Relaxed structures from a DFT study of interstitial C at the Si core of the basal 90° Shockley partial in SiC (P63mc)

They can include metastable forms and reference structures, such as a clean host or a free molecule. Learned potentials proposed many of the starting structures, and made any amorphous part.

The defect in the dipole's cell (C449Si448, charge +1, net moment 1 μB), relaxed in r2SCAN:
897
Lattice="19.5527 -20.1928 -1.5565 17.7566 20.1928 1.5522 0 0 12.3107" pbc="T T T"
Si 8.978 -2.385 -0.185
C 8.893 -5.501 -0.064
C 17.569 -17.97 -0.007
Si 19.364 -17.344 -0.004
C 19.447 -15.451 -0.007
Si 15.933 -14.799 -0.006
Si 21.238 -14.824 -0.009
C 15.966 -12.91 -0.008
C 21.28 -12.92 -0.011
Si 14.203 -12.278 -0.012
Si 19.509 -12.289 -0.01
Si 24.852 -12.31 -0.018
C 14.204 -10.405 -0.014
C 19.521 -10.396 -0.011
C 24.867 -10.396 -0.013
Si 12.43 -9.791 -0.017
Si 17.743 -9.768 -0.012
Si 23.087 -9.753 -0.011
Si 28.435 -9.768 -0.014
C 12.414 -7.918 -0.021
C 17.725 -7.874 -0.011
C 23.084 -7.838 -0.009
C 28.449 -7.838 -0.007
Si 8.886 -7.349 -0.038
Si 14.174 -7.284 -0.013
Si 19.494 -7.24 -0.01
Si 24.868 -7.193 -0.008
Si 30.248 -7.231 -0.005
C 14.135 -5.407 -0.01
C 19.443 -5.349 -0.008
C 24.849 -5.272 -0.006
C 30.286 -5.326 0
Si 10.648 -4.886 -0.02
Si 5.413 -4.809 -0.021
Si 15.879 -4.749 -0.007
Si 21.208 -4.704 -0.009
Si 32.104 -4.715 0.002
Si 26.642 -4.604 0.022
C 10.656 -3.056 -0.01
C 5.494 -2.924 -0.018
C 15.779 -2.858 0.001
C 21.092 -2.808 -0.011
C 32.202 -2.813 0.009
Si 13.991 -2.255 0.003
Si 3.794 -2.236 0.014
Si 19.266 -2.196 -0.005
Si 30.431 -2.16 0.012
Si 24.678 -2.1 -0.007
C 13.786 -0.367 0.027
C 19.045 -0.312 0.002
C 30.686 -0.265 0.008
C 36.005 -0.308 0.005
C 26.623 -2.631 0.064
C 4.055 -0.344 0.076
Si 5.933 0.245 0.126
Si 11.991 0.228 0.071
Si 27.322 0.519 0.461
Si 9.406 0.204 1.202
C 8.075 -3.025 1.362
Si 25.118 0.527 1.378
C 8.965 2.095 1.414
C 20.227 -17.98 1.539
Si 22.036 -17.361 1.541
C 22.115 -15.465 1.532
C 16.802 -15.435 1.532
Si 23.916 -14.851 1.524
Si 18.581 -14.809 1.531
C 13.322 -12.884 1.529
C 18.621 -12.913 1.529
C 23.951 -12.938 1.523
Si 16.855 -12.282 1.528
Si 22.177 -12.294 1.527
C 11.549 -10.409 1.523
C 16.86 -10.4 1.527
C 22.192 -10.392 1.528
C 27.54 -10.411 1.524
Si 9.773 -9.801 1.517
Si 15.085 -9.778 1.526
Si 20.41 -9.761 1.529
Si 25.762 -9.755 1.526
C 9.767 -7.939 1.508
C 15.066 -7.895 1.525
C 20.397 -7.859 1.529
C 25.767 -7.829 1.53
Si 11.533 -7.324 1.523
Si 16.828 -7.258 1.528
Si 22.174 -7.222 1.53
Si 27.555 -7.192 1.533
C 6.26 -5.452 1.515
C 11.513 -5.463 1.528
C 16.778 -5.372 1.531
C 22.131 -5.324 1.53
C 27.567 -5.264 1.543
Si 8.033 -4.873 1.456
Si 13.246 -4.788 1.529
Si 18.532 -4.726 1.532
Si 23.905 -4.669 1.529
Si 29.4 -4.674 1.541
C 2.893 -2.869 1.544
C 13.171 -2.897 1.541
C 18.419 -2.832 1.535
C 23.801 -2.769 1.522
Si 6.376 -2.356 1.527
Si 11.399 -2.311 1.526
Si 16.613 -2.217 1.542
Si 21.95 -2.172 1.527
Si 33.141 -2.187 1.549
C 21.696 -0.289 1.525
C 33.372 -0.292 1.533
Si 19.89 0.332 1.537
Si 35.168 0.331 1.542
C 14.379 2.176 1.55
C 19.717 2.223 1.537
C 24.914 2.376 1.528
Si 5.178 2.797 1.547
Si 10.749 2.756 1.516
Si 16.147 2.821 1.544
Si 21.455 2.874 1.532
C 5.244 4.698 1.538
C 10.685 4.658 1.531
C 16.063 4.711 1.54
C 21.388 4.757 1.537
C 31.914 4.773 1.548
Si 7.053 5.307 1.51
Si 12.466 5.312 1.539
Si 17.831 5.357 1.539
Si 23.134 5.42 1.54
Si 28.42 5.46 1.544
C 7.075 7.229 1.528
C 12.442 7.223 1.541
C 17.795 7.252 1.54
C 23.113 7.293 1.539
C 28.422 7.321 1.539
Si 10.653 7.848 1.539
Si 16.01 7.868 1.542
Si 21.336 7.896 1.538
Si 26.648 7.921 1.537
C 10.66 9.766 1.544
C 16.008 9.762 1.544
C 21.328 9.771 1.539
C 26.644 9.779 1.532
Si 14.231 10.395 1.546
Si 19.557 10.4 1.542
Si 24.868 10.39 1.535
C 19.575 12.289 1.545
C 24.869 12.255 1.533
Si 21.35 12.903 1.541
C 21.393 14.783 1.544
C 29.476 -2.775 1.553
Si 27.691 -2.093 1.625
C 11.156 -0.422 1.592
C 1.344 -0.317 1.558
C 16.392 -0.332 1.561
Si 3.152 0.303 1.572
Si 14.569 0.284 1.584
Si 29.968 0.38 1.588
C 3.349 2.195 1.555
C 30.078 2.279 1.566
Si 31.853 2.888 1.554
Si 26.652 3.004 1.58
C 26.657 4.852 1.561
C 14.257 12.302 1.551
Si 16.045 12.925 1.55
C 16.103 14.819 1.555
Si 17.899 15.448 1.554
C 18.01 17.345 1.561
Si 16.263 17.989 1.562
C 6.745 -0.52 1.761
C 28.215 -0.249 1.858
C 8.278 -0.525 2.474
Si 8.811 -2.355 2.906
Si 8.885 -7.335 3.043
C 8.882 -5.477 3.019
Si 10.622 -4.83 3.048
Si 24.692 -2.115 3.039
C 24.414 -0.23 2.982
Si 22.557 0.368 3.036
Si 7.938 2.718 2.973
C 7.95 4.641 3.027
C 17.574 -17.967 3.076
Si 19.365 -17.341 3.077
C 19.448 -15.448 3.072
Si 15.949 -14.781 3.071
Si 21.238 -14.822 3.07
C 15.975 -12.898 3.069
C 21.28 -12.919 3.067
Si 14.207 -12.276 3.068
Si 19.509 -12.288 3.069
Si 24.853 -12.312 3.06
C 14.206 -10.405 3.066
C 19.521 -10.395 3.068
C 24.867 -10.398 3.065
Si 12.432 -9.793 3.062
Si 17.742 -9.768 3.068
Si 23.085 -9.756 3.067
Si 28.435 -9.765 3.065
C 12.42 -7.927 3.058
C 17.724 -7.874 3.068
C 23.081 -7.843 3.069
C 28.447 -7.833 3.074
Si 14.176 -7.285 3.062
Si 19.494 -7.241 3.069
Si 24.862 -7.2 3.069
Si 30.243 -7.217 3.08
C 14.138 -5.408 3.064
C 19.444 -5.35 3.07
C 24.839 -5.284 3.069
C 30.274 -5.298 3.093
Si 5.413 -4.814 3.065
Si 15.879 -4.748 3.07
Si 21.208 -4.705 3.07
Si 32.101 -4.708 3.084
Si 26.63 -4.63 3.071
C 5.499 -2.937 3.074
C 10.578 -2.936 3.056
C 15.774 -2.855 3.077
C 21.096 -2.81 3.069
C 32.196 -2.809 3.095
C 26.58 -2.698 3.069
Si 3.788 -2.246 3.084
Si 13.982 -2.249 3.085
Si 19.271 -2.199 3.073
Si 30.43 -2.119 3.094
C 13.698 -0.368 3.139
C 3.971 -0.348 3.116
C 19.059 -0.314 3.075
C 36.01 -0.305 3.09
C 30.836 -0.249 3.082
Si 5.765 0.241 3.15
Si 0.508 0.321 3.103
Si 17.249 0.311 3.087
Si 32.583 0.357 3.086
C 6.064 2.132 3.07
C 11.659 2.118 3.086
C 17.066 2.204 3.08
C 22.347 2.253 3.069
C 32.71 2.252 3.088
C 27.526 2.383 3.132
Si 13.449 2.781 3.089
Si 18.817 2.846 3.074
Si 24.059 2.937 3.073
Si 34.486 2.869 3.085
Si 29.281 3.006 3.093
C 13.374 4.679 3.08
C 18.735 4.732 3.076
C 24.022 4.808 3.081
C 29.295 4.853 3.081
Si 9.755 5.276 3.066
Si 15.152 5.334 3.08
Si 20.49 5.381 3.074
Si 31.068 5.438 3.084
Si 25.769 5.464 3.084
C 9.756 7.205 3.076
C 15.121 7.236 3.081
C 20.459 7.268 3.076
C 25.763 7.323 3.079
Si 7.976 7.86 3.071
Si 13.332 7.855 3.082
Si 18.679 7.881 3.078
Si 23.988 7.918 3.075
Si 29.309 7.923 3.078
C 13.335 9.76 3.085
C 18.672 9.767 3.08
C 23.982 9.78 3.074
Si 11.557 10.407 3.086
Si 16.899 10.398 3.083
Si 22.21 10.398 3.078
C 11.578 12.327 3.095
C 16.923 12.295 3.087
C 22.219 12.276 3.079
Si 13.376 12.938 3.092
Si 18.703 12.919 3.086
Si 23.993 12.874 3.071
C 13.427 14.837 3.099
C 18.759 14.808 3.09
Si 20.544 15.43 3.086
Si 15.235 15.459 3.097
C 15.345 17.357 3.103
Si 18.917 17.979 3.101
Si 11.819 0.219 3.187
Si 27.891 0.585 3.469
Si 8.339 0.214 4.295
C 8.061 -3.005 4.496
Si 30.001 0.548 4.538
C 8.793 2.081 4.504
C 20.222 -17.979 4.618
Si 22.032 -17.359 4.617
C 22.113 -15.464 4.608
C 16.799 -15.437 4.612
Si 18.58 -14.81 4.612
Si 23.915 -14.849 4.6
C 13.319 -12.89 4.607
C 18.62 -12.914 4.609
C 23.951 -12.937 4.599
Si 16.854 -12.283 4.61
Si 22.176 -12.295 4.605
C 11.549 -10.409 4.601
C 16.859 -10.399 4.608
C 22.191 -10.393 4.606
C 27.54 -10.411 4.601
Si 9.773 -9.803 4.594
Si 15.084 -9.777 4.606
Si 20.41 -9.761 4.607
Si 25.762 -9.756 4.604
C 9.768 -7.942 4.582
C 15.065 -7.893 4.604
C 20.398 -7.858 4.608
C 25.765 -7.829 4.609
Si 11.531 -7.321 4.588
Si 16.827 -7.258 4.607
Si 22.175 -7.221 4.608
Si 27.55 -7.187 4.613
C 6.261 -5.458 4.597
C 11.512 -5.458 4.581
C 16.778 -5.372 4.609
C 22.135 -5.319 4.609
C 27.544 -5.25 4.623
Si 8.024 -4.865 4.556
Si 13.252 -4.799 4.603
Si 18.532 -4.727 4.609
Si 23.913 -4.664 4.609
Si 29.35 -4.618 4.616
C 2.896 -2.863 4.626
C 13.185 -2.919 4.613
C 18.419 -2.834 4.611
C 23.827 -2.75 4.605
C 29.347 -2.63 4.62
Si 11.418 -2.364 4.626
Si 6.38 -2.297 4.611
Si 16.614 -2.218 4.615
Si 21.962 -2.17 4.604
Si 33.146 -2.182 4.623
C 16.405 -0.333 4.621
C 21.73 -0.286 4.588
C 33.384 -0.289 4.632
Si 14.593 0.286 4.639
Si 19.902 0.333 4.605
Si 35.172 0.334 4.633
Si 25.097 0.416 4.574
C 3.362 2.19 4.64
C 14.394 2.179 4.622
C 19.715 2.223 4.611
C 24.944 2.307 4.61
C 30.146 2.4 4.627
Si 10.68 2.683 4.599
Si 5.198 2.783 4.631
Si 16.155 2.825 4.618
Si 21.45 2.873 4.604
Si 31.9 2.94 4.626
Si 26.645 3.013 4.621
C 10.652 4.617 4.611
C 5.251 4.688 4.618
C 16.068 4.713 4.617
C 21.385 4.757 4.61
C 31.938 4.809 4.623
C 26.649 4.859 4.627
Si 7.06 5.293 4.59
Si 12.449 5.292 4.616
Si 17.833 5.359 4.615
Si 23.126 5.432 4.606
Si 28.419 5.461 4.622
C 7.078 7.221 4.606
C 12.434 7.212 4.618
C 17.797 7.253 4.617
C 23.108 7.302 4.611
C 28.421 7.323 4.62
Si 10.651 7.849 4.616
Si 16.012 7.869 4.619
Si 21.333 7.9 4.614
Si 26.647 7.93 4.614
C 10.658 9.766 4.622
C 16.009 9.763 4.622
C 21.326 9.774 4.616
C 26.643 9.785 4.609
Si 14.232 10.397 4.623
Si 19.556 10.401 4.62
Si 24.868 10.395 4.612
C 14.258 12.303 4.629
C 19.574 12.289 4.623
C 24.869 12.262 4.61
Si 16.047 12.925 4.628
Si 21.348 12.903 4.62
C 16.106 14.819 4.633
C 21.392 14.782 4.623
Si 17.901 15.449 4.631
C 18.014 17.347 4.64
Si 16.267 17.99 4.641
Si 27.39 -2.094 4.654
C 6.594 -0.401 4.691
C 1.357 -0.316 4.654
C 26.838 -0.252 4.721
Si 3.178 0.299 4.675
C 11.026 -0.535 4.836
C 9.484 -0.554 5.513
Si 8.977 -2.385 5.971
Si 15.931 -14.801 6.149
Si 21.237 -14.825 6.149
C 15.964 -12.911 6.146
C 21.28 -12.921 6.146
Si 14.201 -12.281 6.147
Si 19.508 -12.289 6.148
Si 24.851 -12.31 6.138
C 14.203 -10.407 6.144
C 19.521 -10.396 6.147
C 24.866 -10.397 6.143
Si 12.429 -9.791 6.141
Si 17.743 -9.768 6.147
Si 23.085 -9.755 6.145
Si 28.435 -9.766 6.141
C 12.414 -7.918 6.135
C 17.725 -7.874 6.146
C 23.08 -7.842 6.147
C 28.447 -7.834 6.148
Si 8.886 -7.349 6.118
Si 14.174 -7.284 6.143
Si 19.494 -7.24 6.147
Si 24.862 -7.2 6.148
Si 30.242 -7.218 6.141
C 8.893 -5.502 6.092
C 14.135 -5.407 6.146
C 19.444 -5.349 6.148
C 30.272 -5.297 6.139
Si 10.648 -4.886 6.135
Si 5.413 -4.809 6.135
Si 15.879 -4.749 6.148
Si 21.209 -4.703 6.147
Si 32.095 -4.702 6.149
C 10.656 -3.056 6.146
C 5.494 -2.923 6.139
C 21.096 -2.806 6.144
C 32.178 -2.797 6.148
Si 19.269 -2.197 6.148
Si 30.403 -2.117 6.141
C 19.053 -0.312 6.144
C 24.321 -0.226 6.142
C 30.702 -0.225 6.118
Si 22.509 0.371 6.143
Si 32.523 0.364 6.145
C 11.686 2.12 6.142
C 22.333 2.259 6.142
Si 7.95 2.722 6.092
Si 24.034 2.967 6.124
C 7.954 4.644 6.127
C 24.013 4.828 6.137
Si 9.756 5.279 6.145
Si 25.76 5.482 6.148
Si 7.976 7.86 6.148
C 17.562 -17.971 6.158
Si 19.36 -17.345 6.158
C 19.445 -15.452 6.152
C 24.837 -5.285 6.154
Si 26.627 -4.634 6.18
C 15.778 -2.858 6.155
C 26.575 -2.701 6.229
Si 13.991 -2.255 6.158
Si 3.794 -2.236 6.17
Si 24.671 -2.113 6.176
C 13.785 -0.368 6.181
C 4.055 -0.344 6.232
C 36 -0.305 6.176
Si 11.99 0.228 6.226
Si 0.495 0.322 6.183
Si 17.236 0.312 6.161
Si 27.379 0.569 6.246
C 6.095 2.142 6.187
C 17.062 2.204 6.158
C 32.7 2.252 6.165
C 27.492 2.387 6.165
Si 13.461 2.793 6.152
Si 18.815 2.845 6.152
Si 34.481 2.866 6.168
Si 29.278 2.971 6.165
C 13.379 4.686 6.155
C 18.735 4.732 6.153
C 29.284 4.829 6.165
Si 15.156 5.337 6.155
Si 20.49 5.382 6.15
Si 31.062 5.428 6.16
C 9.757 7.207 6.153
C 15.122 7.238 6.157
C 20.459 7.268 6.153
C 25.76 7.335 6.152
Si 13.333 7.854 6.156
Si 18.679 7.882 6.156
Si 23.984 7.922 6.151
Si 29.308 7.924 6.158
C 13.335 9.76 6.16
C 18.672 9.767 6.159
C 23.981 9.782 6.151
Si 11.558 10.406 6.161
Si 16.899 10.398 6.161
Si 22.208 10.399 6.155
C 11.58 12.324 6.167
C 16.923 12.296 6.166
C 22.218 12.276 6.157
Si 13.377 12.939 6.168
Si 18.704 12.92 6.164
Si 23.993 12.871 6.151
C 13.428 14.839 6.174
C 18.76 14.809 6.168
Si 20.545 15.433 6.166
Si 15.236 15.459 6.172
C 15.347 17.357 6.179
Si 18.919 17.98 6.182
Si 5.932 0.245 6.282
Si 9.406 0.204 7.357
C 8.075 -3.025 7.518
Si 8.033 -4.874 7.612
C 28.218 -0.27 7.614
C 8.965 2.095 7.569
C 20.223 -17.982 7.697
Si 22.034 -17.363 7.697
C 22.113 -15.466 7.689
C 16.787 -15.445 7.689
Si 23.915 -14.851 7.68
Si 18.572 -14.814 7.689
C 13.316 -12.9 7.684
C 18.616 -12.917 7.686
C 23.951 -12.938 7.679
Si 16.849 -12.29 7.686
Si 22.176 -12.295 7.684
C 11.548 -10.413 7.68
C 16.858 -10.404 7.685
C 22.192 -10.392 7.685
C 27.54 -10.411 7.679
Si 9.773 -9.805 7.675
Si 15.084 -9.78 7.683
Si 20.41 -9.761 7.685
Si 25.762 -9.755 7.682
C 9.768 -7.941 7.664
C 15.066 -7.896 7.681
C 20.398 -7.859 7.686
C 25.768 -7.829 7.686
Si 11.532 -7.324 7.68
Si 16.828 -7.258 7.685
Si 22.174 -7.221 7.686
Si 27.555 -7.193 7.693
C 6.261 -5.453 7.671
C 11.513 -5.464 7.684
C 16.778 -5.372 7.687
C 22.132 -5.322 7.688
C 27.568 -5.266 7.703
Si 13.246 -4.788 7.684
Si 18.532 -4.725 7.687
Si 23.907 -4.666 7.692
Si 29.4 -4.677 7.695
C 2.893 -2.869 7.701
C 13.171 -2.897 7.696
C 18.418 -2.831 7.688
C 23.8 -2.764 7.698
C 29.473 -2.776 7.698
Si 6.376 -2.356 7.683
Si 11.399 -2.311 7.681
Si 16.612 -2.217 7.695
Si 21.945 -2.167 7.688
Si 33.124 -2.185 7.696
Si 27.685 -2.126 7.707
C 11.156 -0.422 7.747
C 1.344 -0.317 7.717
C 16.392 -0.331 7.71
C 21.675 -0.285 7.671
C 33.319 -0.288 7.708
Si 3.152 0.303 7.73
Si 14.569 0.284 7.737
Si 19.877 0.333 7.684
Si 35.143 0.332 7.71
Si 29.949 0.391 7.693
Si 25.004 0.596 7.676
C 3.348 2.195 7.712
C 14.379 2.176 7.704
C 19.712 2.225 7.689
C 30.073 2.275 7.698
C 24.87 2.441 7.678
Si 5.178 2.797 7.703
Si 10.75 2.756 7.671
Si 16.148 2.822 7.698
Si 21.446 2.88 7.685
Si 31.851 2.888 7.702
Si 26.612 3.076 7.679
C 5.244 4.698 7.694
C 10.685 4.658 7.686
C 16.064 4.712 7.695
C 21.386 4.761 7.689
C 31.91 4.77 7.7
C 26.643 4.896 7.686
Si 7.053 5.307 7.665
Si 12.466 5.312 7.694
Si 17.832 5.358 7.693
Si 23.13 5.428 7.688
Si 28.42 5.464 7.701
C 7.075 7.229 7.684
C 12.442 7.223 7.696
C 17.796 7.252 7.695
C 23.112 7.3 7.69
C 28.423 7.323 7.697
Si 10.653 7.848 7.694
Si 16.011 7.868 7.697
Si 21.335 7.898 7.693
Si 26.647 7.924 7.695
C 10.658 9.766 7.698
C 16.008 9.762 7.699
C 21.327 9.773 7.694
C 26.643 9.781 7.689
Si 14.232 10.396 7.7
Si 19.557 10.4 7.698
Si 24.867 10.391 7.691
C 14.258 12.302 7.705
C 19.575 12.289 7.701
C 24.868 12.256 7.688
Si 16.046 12.925 7.705
Si 21.35 12.903 7.697
C 16.104 14.82 7.71
C 21.394 14.784 7.7
Si 17.899 15.449 7.709
C 18.01 17.346 7.718
Si 16.262 17.991 7.719
C 6.746 -0.521 7.917
C 8.278 -0.526 8.629
Si 27.134 0.635 8.754
Si 8.811 -2.356 9.061
Si 7.939 2.718 9.128
C 17.557 -17.973 9.23
Si 19.355 -17.345 9.232
C 19.442 -15.452 9.227
Si 15.924 -14.806 9.227
Si 21.234 -14.824 9.225
C 15.963 -12.916 9.225
C 21.278 -12.921 9.223
Si 14.2 -12.286 9.224
Si 19.506 -12.29 9.224
Si 24.854 -12.312 9.215
C 14.204 -10.412 9.221
C 19.52 -10.397 9.224
C 24.869 -10.398 9.221
Si 12.432 -9.796 9.218
Si 17.742 -9.77 9.223
Si 23.088 -9.753 9.223
Si 28.435 -9.767 9.221
C 12.421 -7.928 9.213
C 17.724 -7.875 9.223
C 23.086 -7.836 9.224
C 28.449 -7.837 9.23
Si 8.886 -7.337 9.198
Si 14.176 -7.285 9.218
Si 19.494 -7.241 9.224
Si 24.87 -7.192 9.225
Si 30.248 -7.231 9.228
C 8.882 -5.478 9.174
C 14.138 -5.408 9.219
C 19.443 -5.349 9.226
C 24.854 -5.268 9.227
C 30.284 -5.326 9.235
Si 5.413 -4.815 9.221
Si 10.622 -4.83 9.204
Si 15.878 -4.747 9.225
Si 21.207 -4.703 9.226
Si 32.102 -4.714 9.234
Si 26.652 -4.604 9.238
C 5.499 -2.938 9.23
C 10.579 -2.936 9.211
C 15.775 -2.854 9.232
C 21.089 -2.808 9.225
C 32.194 -2.812 9.24
Si 3.789 -2.246 9.239
Si 13.982 -2.248 9.24
Si 19.265 -2.195 9.228
Si 30.422 -2.16 9.248
Si 24.689 -2.087 9.22
C 19.044 -0.311 9.225
C 35.996 -0.307 9.247
C 24.26 -0.217 9.188
Si 17.241 0.312 9.239
Si 22.471 0.372 9.211
C 6.065 2.132 9.226
C 11.66 2.119 9.241
C 17.064 2.205 9.235
C 32.668 2.236 9.248
C 22.323 2.262 9.226
C 27.471 2.4 9.175
Si 13.449 2.78 9.244
Si 18.814 2.847 9.23
Si 29.239 2.941 9.226
Si 34.46 2.858 9.246
Si 24.024 2.978 9.236
C 7.951 4.641 9.183
C 13.374 4.679 9.235
C 18.735 4.733 9.231
C 24.011 4.833 9.238
C 29.28 4.809 9.234
Si 9.756 5.276 9.221
Si 15.153 5.333 9.235
Si 20.491 5.383 9.23
Si 31.05 5.414 9.239
Si 25.77 5.456 9.248
C 9.756 7.205 9.231
C 15.121 7.236 9.236
C 20.46 7.269 9.232
C 25.765 7.317 9.238
Si 7.976 7.86 9.226
Si 13.332 7.855 9.237
Si 18.679 7.882 9.233
Si 23.988 7.914 9.233
Si 29.307 7.917 9.237
C 13.335 9.76 9.239
C 18.672 9.767 9.236
C 23.983 9.777 9.23
Si 11.557 10.407 9.236
Si 16.899 10.398 9.238
Si 22.21 10.397 9.233
C 11.577 12.328 9.239
C 16.923 12.295 9.243
C 22.219 12.275 9.235
Si 13.374 12.94 9.242
Si 18.703 12.919 9.241
Si 23.993 12.873 9.228
C 13.423 14.842 9.245
C 18.759 14.808 9.246
Si 20.544 15.43 9.242
Si 15.231 15.461 9.248
C 26.651 -2.619 9.254
C 13.7 -0.367 9.294
C 3.973 -0.349 9.271
C 30.66 -0.264 9.273
Si 5.766 0.241 9.305
Si 11.82 0.219 9.342
Si 0.501 0.319 9.259
Si 32.487 0.348 9.26
C 15.334 17.363 9.253
Si 18.916 17.979 9.257
C 26.751 0.008 10.39
Si 8.34 0.214 10.45
Si 9.774 -9.806 10.749
C 9.769 -7.944 10.736
Si 11.531 -7.322 10.743
C 11.512 -5.458 10.736
Si 8.024 -4.865 10.71
C 8.061 -3.005 10.651
Si 25.011 0.475 10.731
C 8.794 2.082 10.659
Si 7.06 5.293 10.745
C 20.222 -17.98 10.768
Si 22.032 -17.359 10.77
C 22.113 -15.464 10.762
C 16.789 -15.445 10.766
Si 18.574 -14.814 10.765
Si 23.915 -14.849 10.754
C 13.317 -12.9 10.763
C 18.616 -12.917 10.763
C 23.951 -12.937 10.754
Si 16.85 -12.289 10.762
Si 22.176 -12.294 10.759
C 11.549 -10.415 10.755
C 16.858 -10.404 10.761
C 22.193 -10.391 10.761
C 27.54 -10.412 10.756
Si 15.084 -9.778 10.759
Si 20.411 -9.76 10.762
Si 25.763 -9.754 10.76
C 15.065 -7.894 10.758
C 20.4 -7.857 10.762
C 25.768 -7.827 10.764
Si 16.827 -7.257 10.761
Si 22.177 -7.218 10.763
Si 27.553 -7.186 10.769
C 6.261 -5.459 10.752
C 16.777 -5.372 10.764
C 22.137 -5.317 10.764
C 27.561 -5.246 10.781
Si 13.252 -4.799 10.758
Si 18.531 -4.725 10.765
Si 23.916 -4.66 10.763
Si 29.394 -4.674 10.775
C 2.895 -2.864 10.78
C 13.186 -2.919 10.768
C 18.417 -2.832 10.767
C 23.822 -2.755 10.758
C 29.456 -2.765 10.786
Si 11.418 -2.364 10.781
Si 6.38 -2.297 10.766
Si 16.613 -2.217 10.771
Si 21.95 -2.165 10.761
Si 33.138 -2.191 10.779
C 6.595 -0.401 10.846
C 1.358 -0.318 10.804
C 16.404 -0.331 10.778
C 21.663 -0.286 10.751
C 33.341 -0.297 10.782
Si 3.179 0.298 10.828
Si 14.593 0.286 10.795
Si 19.869 0.332 10.766
Si 35.148 0.329 10.783
Si 29.802 0.4 10.819
C 3.363 2.189 10.795
C 14.394 2.179 10.778
C 19.707 2.225 10.77
C 24.9 2.344 10.761
C 30.029 2.278 10.783
Si 10.68 2.683 10.754
Si 5.199 2.782 10.786
Si 16.155 2.825 10.774
Si 21.443 2.878 10.769
Si 26.646 2.935 10.79
Si 31.822 2.879 10.783
C 10.652 4.617 10.766
C 5.251 4.688 10.773
C 16.068 4.713 10.773
C 21.384 4.761 10.77
C 26.656 4.808 10.78
C 31.901 4.764 10.779
Si 12.449 5.292 10.771
Si 17.834 5.359 10.771
Si 23.127 5.434 10.775
Si 28.417 5.432 10.78
C 7.078 7.221 10.761
C 12.434 7.212 10.773
C 17.797 7.253 10.773
C 23.109 7.302 10.773
C 28.421 7.303 10.774
Si 10.651 7.849 10.771
Si 16.012 7.868 10.774
Si 21.333 7.899 10.772
Si 26.65 7.917 10.774
C 10.659 9.767 10.775
C 16.008 9.763 10.776
C 21.326 9.773 10.772
C 26.644 9.775 10.766
Si 14.232 10.397 10.777
Si 19.556 10.4 10.775
Si 24.869 10.39 10.768
C 14.257 12.304 10.781
C 19.574 12.289 10.779
C 24.87 12.258 10.765
Si 16.045 12.926 10.782
Si 21.349 12.901 10.775
C 16.102 14.821 10.785
C 21.393 14.781 10.778
Si 17.898 15.45 10.786
C 18.008 17.348 10.794
Si 16.259 17.99 10.794
Si 27.638 -2.11 10.86
C 11.027 -0.535 10.991
C 27.975 -0.235 11.162
C 9.485 -0.554 11.668
Si 7.95 2.723 12.247
C 24.253 -0.245 12.251
Si 0.497 0.321 12.33
Si 17.233 0.311 12.323
Si 32.504 0.346 12.317
Si 22.483 0.362 12.284
C 6.096 2.141 12.342
C 11.686 2.12 12.297
C 17.061 2.204 12.317
C 32.671 2.236 12.318
C 22.334 2.256 12.302
Si 13.461 2.792 12.308
Si 18.813 2.845 12.312
Si 29.239 2.937 12.34
Si 34.463 2.859 12.319
Si 24.044 2.958 12.302
C 7.954 4.644 12.282
C 13.379 4.686 12.31
C 18.734 4.732 12.311
C 24.017 4.818 12.307
C 29.282 4.808 12.324
Si 9.756 5.28 12.301
Si 15.156 5.337 12.31
Si 20.49 5.381 12.31
Si 25.777 5.441 12.316
Si 31.051 5.414 12.319
C 9.757 7.207 12.308
C 15.123 7.237 12.312
C 20.459 7.268 12.311
C 25.767 7.308 12.31
Si 7.977 7.859 12.303
Si 13.333 7.854 12.311
Si 18.679 7.881 12.312
Si 23.991 7.91 12.31
Si 29.307 7.916 12.311
C 13.336 9.758 12.315
C 18.672 9.767 12.314
C 23.985 9.775 12.308
Si 11.559 10.403 12.316
Si 16.899 10.398 12.316
Si 22.211 10.395 12.311
C 11.582 12.318 12.322
C 16.922 12.296 12.32
C 22.22 12.273 12.312
Si 13.376 12.935 12.323
Si 18.703 12.919 12.318
Si 23.994 12.87 12.306
C 13.429 14.836 12.328
C 18.758 14.809 12.323
Si 20.544 15.432 12.32
Si 15.235 15.458 12.327
C 15.343 17.357 12.333
Si 18.917 17.979 12.336
C 27.489 2.349 12.374
